Relaxed surfaces of TaCuS2 (P-3m1)

Miller indices refer to the conventional cell with roughly a = 3.4 Å, c = 13.4 Å. A slab's termination, or an adsorbate's site, needn't be the most stable one. Unless it was free, the lattice is the bulk crystal's, which may come from another functional.

A (0001) slab (2 Cu, 4 S and 2 Ta atoms), relaxed in RPBE:
8
Lattice="3.3222 0 0 -1.6611 2.8771 0 0 0 25.9562" pbc="T T F"
S 1.661 0.959 7.308
Ta 0 1.918 8.872
S 1.661 0.959 10.477
Cu 0 1.918 12.089
Cu 1.661 0.959 13.868
S 0 1.918 15.479
Ta 1.661 0.959 17.085
S 0 1.918 18.648

A (0001) slab with O added as an adsorbate (8 Cu, 1 O, 16 S and 8 Ta atoms), relaxed in RPBE with the first 16 atoms held:
33
Lattice="6.6444 0 0 -3.3222 5.7542 0 0 0 25.9562" pbc="T T F"
S 1.661 0.959 6.058
S 4.983 0.959 6.058
S 0 3.836 6.058
S 3.322 3.836 6.058
Ta 0 1.918 7.622
Ta 3.322 1.918 7.622
Ta -1.661 4.795 7.622
Ta 1.661 4.795 7.622
S 1.661 0.959 9.227
S 4.983 0.959 9.227
S 0 3.836 9.227
S 3.322 3.836 9.227
Cu 0 1.918 10.839
Cu 3.322 1.918 10.839
Cu -1.661 4.795 10.839
Cu 1.661 4.795 10.839
Cu 1.573 1.01 12.613
Cu 5.071 1.01 12.613
Cu 0 3.734 12.613
Cu 3.322 3.836 12.584
S 3.322 1.928 14.204
S -1.669 4.79 14.204
S 1.669 4.79 14.204
S 0 1.918 14.344
Ta 1.721 0.924 15.841
Ta 4.923 0.924 15.841
Ta 3.322 3.836 15.82
Ta 0 3.905 15.841
S 0 1.918 17.35
S 3.322 1.932 17.419
S -1.673 4.788 17.419
S 1.673 4.788 17.419
O 0 1.918 18.852

A (0001) slab with O added as an adsorbate (8 Cu, 1 O, 16 S and 8 Ta atoms), relaxed in RPBE with the first 16 atoms held:
33
Lattice="6.6444 0 0 -3.3222 5.7542 0 0 0 25.9562" pbc="T T F"
S 1.661 0.959 6.058
S 4.983 0.959 6.058
S 0 3.836 6.058
S 3.322 3.836 6.058
Ta 0 1.918 7.622
Ta 3.322 1.918 7.622
Ta -1.661 4.795 7.622
Ta 1.661 4.795 7.622
S 1.661 0.959 9.227
S 4.983 0.959 9.227
S 0 3.836 9.227
S 3.322 3.836 9.227
Cu 0 1.918 10.839
Cu 3.322 1.918 10.839
Cu -1.661 4.795 10.839
Cu 1.661 4.795 10.839
Cu 0 3.836 12.578
Cu 1.407 0.812 12.666
Cu 5.237 0.812 12.666
Cu 3.322 4.13 12.666
S 3.322 1.918 14.194
S 0 2.047 14.171
S -1.55 4.731 14.171
S 1.55 4.731 14.171
O 0 0 15.729
Ta 1.719 0.993 15.862
Ta 4.925 0.993 15.862
Ta 0 3.836 15.945
Ta 3.322 3.769 15.862
S 3.322 1.918 17.484
S 0 1.985 17.488
S -1.603 4.762 17.488
S 1.603 4.762 17.488

A (0001) slab with OH added as an adsorbate (8 Cu, 1 H, 1 O, 16 S and 8 Ta atoms), relaxed in RPBE with the first 16 atoms held:
34
Lattice="6.6444 0 0 -3.3222 5.7542 0 0 0 25.9562" pbc="T T F"
S 1.661 0.959 6.058
S 4.983 0.959 6.058
S 0 3.836 6.058
S 3.322 3.836 6.058
Ta 0 1.918 7.622
Ta 3.322 1.918 7.622
Ta -1.661 4.795 7.622
Ta 1.661 4.795 7.622
S 1.661 0.959 9.227
S 4.983 0.959 9.227
S 0 3.836 9.227
S 3.322 3.836 9.227
Cu 0 1.918 10.839
Cu 3.322 1.918 10.839
Cu -1.661 4.795 10.839
Cu 1.661 4.795 10.839
Cu 1.59 1.026 12.608
Cu 5.061 0.998 12.606
Cu 0.028 3.741 12.612
Cu 3.299 3.829 12.588
S 3.334 1.917 14.244
S -1.662 4.786 14.231
S 1.674 4.79 14.248
S 0.004 1.908 14.343
Ta 1.724 0.919 15.874
Ta 4.935 0.924 15.892
Ta 3.331 3.83 15.859
Ta 0.001 3.892 15.869
S 0.01 1.919 17.33
S 3.324 1.93 17.464
S -1.668 4.782 17.457
S 1.679 4.772 17.466
O -0.029 1.931 19.011
H 0.534 2.687 19.28

A (0001) slab (8 Cu, 16 S and 8 Ta atoms), relaxed in RPBE with the first 16 atoms held:
32
Lattice="6.6444 0 0 -3.3222 5.7542 0 0 0 25.9562" pbc="T T F"
S 1.661 0.959 6.058
S 4.983 0.959 6.058
S 0 3.836 6.058
S 3.322 3.836 6.058
Ta 0 1.918 7.622
Ta 3.322 1.918 7.622
Ta -1.661 4.795 7.622
Ta 1.661 4.795 7.622
S 1.661 0.959 9.227
S 4.983 0.959 9.227
S 0 3.836 9.227
S 3.322 3.836 9.227
Cu 0 1.918 10.839
Cu 3.322 1.918 10.839
Cu -1.661 4.795 10.839
Cu 1.661 4.795 10.839
Cu 1.638 0.997 12.612
Cu 5.008 0.97 12.612
Cu 0.018 3.796 12.613
Cu 3.298 3.83 12.614
S 0.001 1.913 14.234
S 3.325 1.914 14.219
S -1.663 4.792 14.212
S 1.656 4.792 14.221
Ta 1.666 0.952 15.828
Ta 4.982 0.953 15.832
Ta -0.006 3.836 15.829
Ta 3.32 3.834 15.823
S 0.003 1.914 17.393
S 3.324 1.917 17.392
S -1.666 4.792 17.392
S 1.658 4.789 17.392
